Relaxed crystal structures

HTeO2F (P212121), relaxed in r2SCAN+D4:
{"group": "P2_12_12_1", "cell": {"a": 5.032, "b": 6.162, "c": 8.115}, "sites": [["H", "4a", 0.2473, 0.2622, 0.474], ["Te", "4a", 0.2714, 0.6271, 0.3582], ["F", "4a", 0.0628, 0.9587, 0.2063], ["O", "4a", 0.0881, 0.7053, 0.5513], ["O", "4a", 0.3984, 0.359, 0.4545]]}

AtO3H (P212121), relaxed in r2SCAN+D4:
{"group": "P2_12_12_1", "cell": {"a": 5.251, "b": 5.802, "c": 7.21}, "sites": [["H", "4a", 0.2621, 0.1867, 0.3945], ["At", "4a", 0.232, 0.6196, 0.3143], ["O", "4a", 0.0938, 0.9714, 0.2615], ["O", "4a", 0.0931, 0.6682, 0.5648], ["O", "4a", 0.1286, 0.6856, 0.9365]]}

HTeO2Cl (P212121), relaxed in r2SCAN+D4:
{"group": "P2_12_12_1", "cell": {"a": 4.979, "b": 5.606, "c": 11.41}, "sites": [["H", "4a", 0.3675, 0.256, 0.4972], ["Te", "4a", 0.3552, 0.6375, 0.397], ["Cl", "4a", 0.2414, 1.1032, 0.2484], ["O", "4a", 0.0567, 0.6365, 0.5203], ["O", "4a", 0.5074, 0.3757, 0.4834]]}

PoO(OH)F (P212121), relaxed in r2SCAN+rVV10:
{"group": "P2_12_12_1", "cell": {"a": 4.872, "b": 6.148, "c": 7.616}, "sites": [["H", "4a", 0.2596, 0.2402, 0.4553], ["Po", "4a", 0.297, 0.6333, 0.3277], ["F", "4a", 0.122, 0.9678, 0.2472], ["O", "4a", 0.1026, 0.6701, 0.5642], ["O", "4a", 0.426, 0.3274, 0.4365]]}

HTeO2F (P212121), relaxed in r2SCAN+D4:
{"group": "P2_12_12_1", "cell": {"a": 5.316, "b": 5.753, "c": 8.38}, "sites": [["H", "4a", -0.0626, 0.4672, 0.5393], ["Te", "4a", 0.2001, 0.585, 0.32], ["F", "4a", 0.3431, 0.2964, 0.4286], ["O", "4a", 0.0604, 0.9093, 0.2698], ["O", "4a", 0.0234, 0.6174, 0.5202]]}

HIO3 (P212121), relaxed in r2SCAN+D4:
{"group": "P2_12_12_1", "cell": {"a": 5.339, "b": 4.828, "c": 9.791}, "sites": [["H", "4a", 0.0237, 0.3624, 0.4902], ["I", "4a", 0.2474, 0.6594, 0.3249], ["O", "4a", 0.4539, 0.3658, 0.3526], ["O", "4a", -0.0855, 1.0367, 0.3233], ["O", "4a", 0.0066, 0.5568, 0.4621]]}

HIO3 (P212121), relaxed in HSE06+D3:
{"group": "P2_12_12_1", "cell": {"a": 5.316, "b": 4.864, "c": 9.749}, "sites": [["H", "4a", 0.0193, 0.3612, 0.4997], ["I", "4a", 0.2442, 0.6442, 0.3279], ["O", "4a", 0.4547, 0.3599, 0.3557], ["O", "4a", 0.9161, 0.0212, 0.3197], ["O", "4a", 0.0048, 0.5499, 0.464]]}

HIO3 (P212121), relaxed in r2SCAN+D4:
{"group": "P2_12_12_1", "cell": {"a": 5.38, "b": 4.738, "c": 10.066}, "sites": [["H", "4a", 0.9754, 0.3961, 0.4123], ["I", "4a", 0.2635, 0.7441, 0.3281], ["O", "4a", 0.4831, 0.4542, 0.3382], ["O", "4a", 0.9037, 0.1334, 0.3184], ["O", "4a", 0.0374, 0.5771, 0.453]]}

AtO3H (P212121), relaxed in r2SCAN+D4:
{"group": "P2_12_12_1", "cell": {"a": 5.232, "b": 4.678, "c": 9.947}, "sites": [["H", "4a", 0.98, 0.3976, 0.4283], ["At", "4a", 0.2635, 0.7929, 0.3288], ["O", "4a", 0.4812, 0.4424, 0.3347], ["O", "4a", 0.9321, 0.1345, 0.3211], ["O", "4a", 0.0246, 0.5866, 0.4683]]}

HTeO2F (P212121), relaxed in r2SCAN+D4:
{"group": "P2_12_12_1", "cell": {"a": 5.476, "b": 4.68, "c": 10.097}, "sites": [["H", "4a", 0.9433, 0.3181, 0.3699], ["Te", "4a", 0.304, 0.8294, 0.3297], ["O", "4a", 0.5181, 0.5148, 0.3289], ["O", "4a", 0.8914, 0.165, 0.3088], ["F", "4a", 0.0855, 0.5728, 0.4482]]}
